Relaxed crystal structures

Ir4Ge5 (P-4c2), relaxed in r2SCAN:
{"group": "P-4c2", "cell": {"a": 5.643, "c": 18.365}, "sites": [["Ir", "2a", 0, 0, 0.25], ["Ir", "2c", 0, 0, 0], ["Ir", "4h", 0.5, 0.5, 0.1361], ["Ir", "4i", 0, 0.5, 0.0557], ["Ir", "4i", 0, 0.5, 0.3237], ["Ge", "4e", 0.3222, 0.3222, 0.25], ["Ge", "8j", 0.1465, 0.2252, 0.6448], ["Ge", "8j", 0.1961, 0.341, 0.4445]]}

Mg2Si (Fm-3m), no spin, relaxed in r2SCAN:
{"group": "Fm-3m", "cell": {"a": 6.338}, "sites": [["Mg", "8c", 0.25, 0.25, 0.25], ["Si", "4a", 0, 0, 0]]}
